Relaxed crystal structures

KMo2F7 (C2), relaxed in r2SCAN:
{"group": "C2", "cell": {"a": 9.639, "b": 5.381, "c": 6.014, "beta": 99.01}, "sites": [["K", "2b", 0, 0.67, 0.5], ["Mo", "4c", 0.1264, 0.106, 0.0645], ["F", "2a", 0, 0.7878, 0], ["F", "4c", -0.0197, 0.2739, 0.2361], ["F", "4c", 0.2436, 0.4236, 0.1212], ["F", "4c", 0.2118, 0.9507, 0.3438]]}

KMo2OF5 (I222), relaxed in r2SCAN:
{"group": "I222", "cell": {"a": 5.855, "b": 5.883, "c": 8.096}, "sites": [["K", "2a", 0, 0, 0], ["Mo", "4j", 0, 0.5, 0.2363], ["O", "2d", 0, 0.5, 0], ["F", "2b", 0.5, 0, 0], ["F", "8k", 0.2301, 0.2303, 0.75]]}

NaMo2OF5 (C2), relaxed in r2SCAN:
{"group": "C2", "cell": {"a": 9.82, "b": 5.718, "c": 5.545, "beta": 125.52}, "sites": [["Na", "2a", 0, 0.5, 0], ["Mo", "4c", 0.237, 0.0373, 0.2371], ["O", "2a", 0, 0.0917, 0], ["F", "2b", 0, 0.4754, 0.5], ["F", "4c", 0.2761, 0.3531, 0.0996], ["F", "4c", 0.2912, 0.2158, 0.6144]]}

KMo2F7 (C2), relaxed in r2SCAN+U:
{"group": "C2", "cell": {"a": 11.028, "b": 5.154, "c": 5.951, "beta": 109.48}, "sites": [["K", "2b", 0, 0.67, 0.5], ["Mo", "4c", 0.142, 0.1124, 0.0734], ["F", "2a", 0, 0.8176, 0], ["F", "4c", 0.0111, 0.2576, 0.2294], ["F", "4c", 0.2643, 0.4283, 0.1306], ["F", "4c", 0.2699, 0.9546, 0.3524]]}

K2MoCl6 (I4/mmm), relaxed in r2SCAN:
{"group": "I4/mmm", "cell": {"a": 6.836, "c": 10.352}, "sites": [["K", "4d", 0, 0.5, 0.25], ["Mo", "2a", 0, 0, 0], ["Cl", "4e", 0, 0, 0.2344], ["Cl", "8h", 0.2448, 0.2448, 0]]}

KMo2Cl7 (C2), relaxed in r2SCAN:
{"group": "C2", "cell": {"a": 11.487, "b": 6.239, "c": 7.309, "beta": 107.34}, "sites": [["K", "2b", 0, 0.62, 0.5], ["Mo", "4c", 0.1279, -0.0462, 0.0631], ["Cl", "2a", 0, 0.6331, 0], ["Cl", "4c", 0.0004, 0.1132, 0.2411], ["Cl", "4c", 0.2525, 0.2876, 0.1319], ["Cl", "4c", 0.2515, 0.8071, 0.3552]]}

KMo2Cl5F2 (C2), relaxed in r2SCAN:
{"group": "C2", "cell": {"a": 10.955, "b": 5.697, "c": 7.357, "beta": 103.13}, "sites": [["K", "2b", 0, 0.66, 0.5], ["Mo", "4c", 0.1356, -0.0122, 0.0563], ["Cl", "2a", 0, 0.6463, 0], ["Cl", "4c", -0.0039, 0.1508, 0.2373], ["F", "4c", 0.2477, 0.2914, 0.0787], ["Cl", "4c", 0.2489, 0.8381, 0.347]]}

KMo2Cl4F3 (C2), relaxed in r2SCAN:
{"group": "C2", "cell": {"a": 10.792, "b": 5.196, "c": 8.246, "beta": 114.36}, "sites": [["K", "2b", 0, 0.67, 0.5], ["Mo", "4c", 0.1358, -0.1069, 0.0549], ["F", "2a", 0, 0.5946, 0], ["Cl", "4c", 0.0235, 0.1119, 0.2172], ["F", "4c", 0.2792, 0.1791, 0.089], ["Cl", "4c", 0.2732, 0.6952, 0.3331]]}

KMo2Cl3F4 (C2), relaxed in r2SCAN:
{"group": "C2", "cell": {"a": 10.551, "b": 5.642, "c": 7.322, "beta": 113.87}, "sites": [["K", "2b", 0, 0.66, 0.5], ["Mo", "4c", 0.1396, 0.0103, 0.054], ["Cl", "2a", 0, 0.6547, 0], ["Cl", "4c", 0.0327, 0.1557, 0.271], ["F", "4c", 0.2596, 0.3203, 0.0956], ["F", "4c", 0.2865, 0.8964, 0.2999]]}

KMo2Br5F2 (C2), relaxed in r2SCAN:
{"group": "C2", "cell": {"a": 11.607, "b": 5.945, "c": 7.755, "beta": 102.07}, "sites": [["K", "2b", 0, 0.66, 0.5], ["Mo", "4c", 0.144, -0.0216, 0.0548], ["Br", "2a", 0, 0.6418, 0], ["Br", "4c", -0.0026, 0.1407, 0.2326], ["F", "4c", 0.2465, 0.2751, 0.069], ["Br", "4c", 0.2524, 0.8294, 0.3501]]}
